Relaxed structures from a DFT study of these cases:
- tris(dimethylamino)silane adsorbed on a full inhibitor layer of (dimethylamino)trimethylsilane (bound by SiMe3(NMe2) + H* → SiC3H9* + C2H7N; 2.8 per nm²) on amorphous SiO2 with 4.1 OH per nm²
- the reaction O-H* + SiH(NMe2)3 → O-SiH(NMe2)2* + HNMe2 (SiH(NMe2)3 = tris(dimethylamino)silane) at a full inhibitor layer of (dimethylamino)trimethylsilane (bound by SiMe3(NMe2) + H* → SiC3H9* + C2H7N; 2.8 per nm²) on amorphous SiO2 with 4.1 OH per nm²
- the reaction O-[C3H9Si]* + SiH(NMe2)3 → O-SiH(NMe2)2* + [C3H9Si]NMe2 (SiH(NMe2)3 = tris(dimethylamino)silane) at a full inhibitor layer of (dimethylamino)trimethylsilane (bound by SiMe3(NMe2) + H* → SiC3H9* + C2H7N; 2.8 per nm²) on amorphous SiO2 with 4.1 OH per nm²
- tris(dimethylamino)silane adsorbed on a full inhibitor layer of (dimethylamino)trimethylsilane (bound by SiMe3(NMe2) + H* → SiC3H9* + C2H7N; 2.8 per nm²), less one molecule per cell, on amorphous SiO2 with 4.1 OH per nm²
- the reaction O-H* + SiH(NMe2)3 → O-SiH(NMe2)2* + HNMe2 (SiH(NMe2)3 = tris(dimethylamino)silane) at a full inhibitor layer of (dimethylamino)trimethylsilane (bound by SiMe3(NMe2) + H* → SiC3H9* + C2H7N; 2.8 per nm²), less one molecule per cell, on amorphous SiO2 with 4.1 OH per nm²
- the reaction O-[C3H9Si]* + SiH(NMe2)3 → O-SiH(NMe2)2* + [C3H9Si]NMe2 (SiH(NMe2)3 = tris(dimethylamino)silane) at a full inhibitor layer of (dimethylamino)trimethylsilane (bound by SiMe3(NMe2) + H* → SiC3H9* + C2H7N; 2.8 per nm²), less one molecule per cell, on amorphous SiO2 with 4.1 OH per nm²

They can include metastable forms and reference structures, such as a clean host or a free molecule. Learned potentials proposed many of the starting structures, and made any amorphous part.

A slab (C15H55N3O60Si33), relaxed in r2SCAN+rVV10 with the first 34 atoms held:
166
Lattice="12.0481 0 0 -0.1842 12.0409 0 0 0 32.5" pbc="T T F"
H 6.495 8.504 6
H 1.397 2.37 6.221
H 5.891 4.253 6.189
H 11.44 11.547 6.236
O 0.269 11.591 6.618
O 0.771 2.226 6.933
O 8.161 3.645 7.092
H 10.633 4.226 7.212
Si 6.606 3.958 7.436
Si 6.571 8.685 7.449
Si 0.771 0.764 7.654
O 7.192 10.182 7.744
H 2.94 4.14 7.884
Si 9.444 3.98 8.027
O 5.941 2.668 8.148
O 7.549 7.546 8.092
O 5.076 8.57 8.086
O 2.237 0.405 8.21
O 6.488 5.182 8.481
O 9.145 0.083 8.704
O 11.695 0.874 8.784
O 9.067 5.368 8.81
O 3.884 10.753 8.875
O 9.703 2.679 8.951
Si 7.654 6.183 8.968
Si 7.948 10.878 9.001
Si 3.326 0.06 9.347
Si 10.2 1.178 9.301
Si 4.285 9.267 9.312
O 8.806 9.659 9.647
O 2.968 8.441 9.835
O 6.863 11.426 10.101
O 5.329 9.28 10.562
O 2.308 11.819 10.685
Si 3.017 4.303 9.33
O 3.033 5.897 9.464
O 4.473 1.162 9.662
Si 5.361 2.514 9.659
O 4.381 3.742 9.992
O 1.803 3.613 10.156
O 7.306 6.464 10.515
Si 2.856 7.024 10.578
O 6.55 2.635 10.768
O 10.324 1.076 10.905
Si 9.205 9.486 11.216
O 1.407 6.782 11.27
O 10.683 10.031 11.499
O 11.741 3.244 11.551
O 4.133 7.039 11.592
Si 1.311 3.32 11.674
O 9.022 7.97 11.72
Si 7.103 11.477 11.713
O 9.057 3.17 11.801
Si 10.468 2.332 11.917
Si 4.981 8.402 11.925
Si 7.594 2.448 11.988
Si 7.683 7.087 11.951
Si 1.991 0.296 12.13
O 7.907 0.872 12.086
O 8.184 10.365 12.092
O 1.983 1.932 12.214
O 0.292 11.863 12.353
O 6.417 7.948 12.522
O 1.685 4.585 12.651
Si 1.158 6.135 12.743
O 5.864 11.25 12.727
Si 11.381 10.658 12.818
O 3.999 9.253 12.884
O 8.034 5.926 13.002
O 11.694 6.151 13.339
O 2.715 11.604 13.254
O 10.689 1.86 13.433
O 0.216 9.428 13.389
O 7.086 2.886 13.463
O 1.916 7.216 13.706
H 9.367 3.826 13.769
O 10.298 11.313 13.85
Si 3.354 10.284 13.957
Si 1.126 8.502 14.36
Si 5.916 11.351 14.372
Si 10.211 0.747 14.516
Si 8.58 5.737 14.517
O 9.319 4.283 14.617
H 5.037 4.434 14.604
O 6.118 0.866 14.769
Si 7.279 1.985 14.834
O 8.687 1.17 14.889
Si 11.306 6.505 14.912
O 9.718 6.824 14.924
O 2.286 9.49 14.89
O 4.515 10.781 14.942
O 7.127 10.521 15.008
H 6.525 5.591 15.34
O 0.086 7.827 15.404
H 3.62 4.141 15.581
C 4.648 4.509 15.626
O 7.388 5.941 15.579
O 11.11 0.815 15.832
H 11.298 4.482 15.831
O 11.76 5.324 15.915
H 4.576 5.568 15.898
H 0.903 11.575 15.951
O 7.003 2.899 16.118
H 9.512 8.948 16.155
H 6.496 7.814 16.421
H 4.407 1.354 16.627
Si 7.386 10.116 16.614
H 9.812 10.619 16.653
C 9.184 9.742 16.827
Si 5.631 3.485 16.87
H 5.238 8.965 16.918
H 2.394 11.803 16.88
H 11.814 2.901 16.965
C 6.287 8.683 17.044
C 1.32 11.587 16.956
Si 11.552 1.473 17.272
H 2.315 7.743 17.258
C 4.551 2.077 17.432
H 1.217 10.576 17.373
H 7.674 0.41 17.492
H 1.637 4.63 17.54
H 5.833 11.826 17.477
H 3.568 2.462 17.712
C 6.875 11.565 17.668
N 0.824 0.527 17.776
H 9.622 3.369 17.928
H 9.362 9.409 17.853
H 6.933 5.259 17.985
H 11.144 8.029 17.961
H 6.431 8.387 18.087
H 3.787 7.355 18.153
H 4.969 1.555 18.294
C 6.212 4.507 18.309
C 2.742 7.656 18.261
H 3.166 4.524 18.43
H 10.604 5.639 18.449
N 10.384 1.498 18.506
C 2.092 4.696 18.53
H 8.414 2.252 18.561
C 9.449 2.593 18.676
H 2.744 8.652 18.711
H 6.952 11.303 18.727
H 5.375 5.026 18.784
C 11.647 8.05 18.937
H 0.384 8.805 18.885
C 1.38 0.635 19.109
H 2.44 0.91 19.077
H 1.695 3.884 19.144
H 6.684 3.881 19.07
H 10.683 11.637 19.24
Si 1.824 6.387 19.281
N 0.14 6.758 19.281
H 9.167 0.045 19.431
C 11.165 5.744 19.39
C 10.194 0.424 19.461
H 11.601 4.771 19.621
H 0.848 1.392 19.688
H 9.546 3.05 19.671
H 10.91 8.386 19.682
H 1.117 11.722 19.65
H 10.443 5.985 20.183
H 10.392 0.766 20.486
H 3.614 6.105 20.992
C 2.553 6.368 21.009
H 2.46 7.344 21.491
H 2.042 5.639 21.643

A slab (C10H40N2O60Si32), relaxed in r2SCAN+rVV10 with the first 34 atoms held:
144
Lattice="12.0481 0 0 -0.1842 12.0409 0 0 0 32.5" pbc="T T F"
H 6.495 8.504 6
H 1.397 2.37 6.221
H 5.891 4.253 6.189
H 11.44 11.547 6.236
O 0.269 11.591 6.618
O 0.771 2.226 6.933
O 8.161 3.645 7.092
H 10.633 4.226 7.212
Si 6.606 3.958 7.436
Si 6.571 8.685 7.449
Si 0.771 0.764 7.654
O 7.192 10.182 7.744
H 2.94 4.14 7.884
Si 9.444 3.98 8.027
O 5.941 2.668 8.148
O 7.549 7.546 8.092
O 5.076 8.57 8.086
O 2.237 0.405 8.21
O 6.488 5.182 8.481
O 9.145 0.083 8.704
O 11.695 0.874 8.784
O 9.067 5.368 8.81
O 3.884 10.753 8.875
O 9.703 2.679 8.951
Si 7.654 6.183 8.968
Si 7.948 10.878 9.001
Si 3.326 0.06 9.347
Si 10.2 1.178 9.301
Si 4.285 9.267 9.312
O 8.806 9.659 9.647
O 2.968 8.441 9.835
O 6.863 11.426 10.101
O 5.329 9.28 10.562
O 2.308 11.819 10.685
Si 3.017 4.306 9.328
O 3.029 5.9 9.463
O 4.471 1.163 9.662
Si 5.357 2.516 9.656
O 4.38 3.745 9.991
O 1.803 3.611 10.15
O 7.32 6.461 10.52
Si 2.852 7.024 10.58
O 6.55 2.636 10.758
O 10.326 1.084 10.904
Si 9.209 9.493 11.215
O 1.404 6.779 11.273
O 11.743 3.26 11.539
O 10.682 10.053 11.494
O 4.133 7.038 11.59
Si 1.314 3.325 11.669
O 9.032 7.978 11.722
Si 7.103 11.478 11.716
O 9.048 3.178 11.799
Si 10.467 2.351 11.902
Si 4.985 8.398 11.924
Si 7.587 2.45 11.98
Si 7.697 7.087 11.956
Si 2 0.3 12.132
O 7.909 0.876 12.076
O 8.185 10.367 12.093
O 1.985 1.936 12.209
O 0.302 11.87 12.363
O 6.421 7.943 12.52
O 1.702 4.585 12.645
Si 1.162 6.131 12.749
O 5.877 11.252 12.746
Si 11.382 10.668 12.816
O 4.004 9.251 12.883
O 8.063 5.939 13.015
O 2.734 11.613 13.253
O 10.696 1.881 13.417
O 7.048 2.878 13.447
O 11.707 6.119 13.366
O 0.203 9.43 13.384
O 1.915 7.227 13.7
H 9.374 3.814 13.751
O 10.301 11.332 13.849
Si 3.36 10.282 13.955
Si 1.116 8.506 14.357
Si 5.924 11.348 14.393
Si 10.198 0.772 14.488
Si 8.589 5.704 14.533
O 9.266 4.224 14.617
H 4.931 4.353 14.701
O 6.101 0.864 14.794
O 8.668 1.172 14.848
Si 7.259 1.989 14.821
O 2.272 9.506 14.881
O 4.524 10.759 14.95
Si 11.347 6.458 14.952
O 9.752 6.741 14.987
O 7.149 10.544 15.031
H 6.518 5.599 15.319
O 0.079 7.833 15.398
O 7.381 5.935 15.577
C 4.62 4.478 15.744
O 11.053 0.895 15.836
H 1.251 2.081 15.784
H 3.578 4.15 15.786
H 9.597 8.985 15.828
O 11.906 5.344 15.953
H 4.61 5.547 15.978
O 7.006 2.895 16.115
H 11.565 4.449 16.148
H 10.006 10.549 16.543
H 2.191 12.004 16.519
H 6.616 7.865 16.554
C 9.353 9.678 16.633
Si 7.56 10.147 16.606
Si 0.17 1.651 16.702
H 4.416 1.335 16.783
Si 5.671 3.466 16.937
H 9.47 2.524 17.012
H 5.401 9.054 17.061
C 6.45 8.761 17.152
H 1.268 10.694 17.272
H 8.068 0.443 17.425
N 11.469 3.015 17.448
C 1.703 11.687 17.443
C 4.639 2.054 17.574
H 9.594 9.18 17.577
C 10.043 3.086 17.744
H 9.701 4.126 17.703
C 7.265 11.627 17.702
H 6.22 11.939 17.669
N 0.886 0.617 17.846
H 3.685 2.431 17.955
H 6.908 5.322 18.001
H 1.28 3.719 18.14
H 6.639 8.504 18.198
H 2.479 11.59 18.211
H 5.133 1.523 18.391
C 0.228 3.734 18.431
C 6.311 4.48 18.354
H 11.961 4.779 18.48
H 9.812 2.699 18.747
H 7.498 11.368 18.739
H 11.541 11.301 18.94
H 6.932 3.866 19.011
H 5.484 4.872 18.951
C 0.176 0.233 19.051
H 11.464 0.975 19.3
H 0.14 3.293 19.432
H 0.867 0.159 19.899
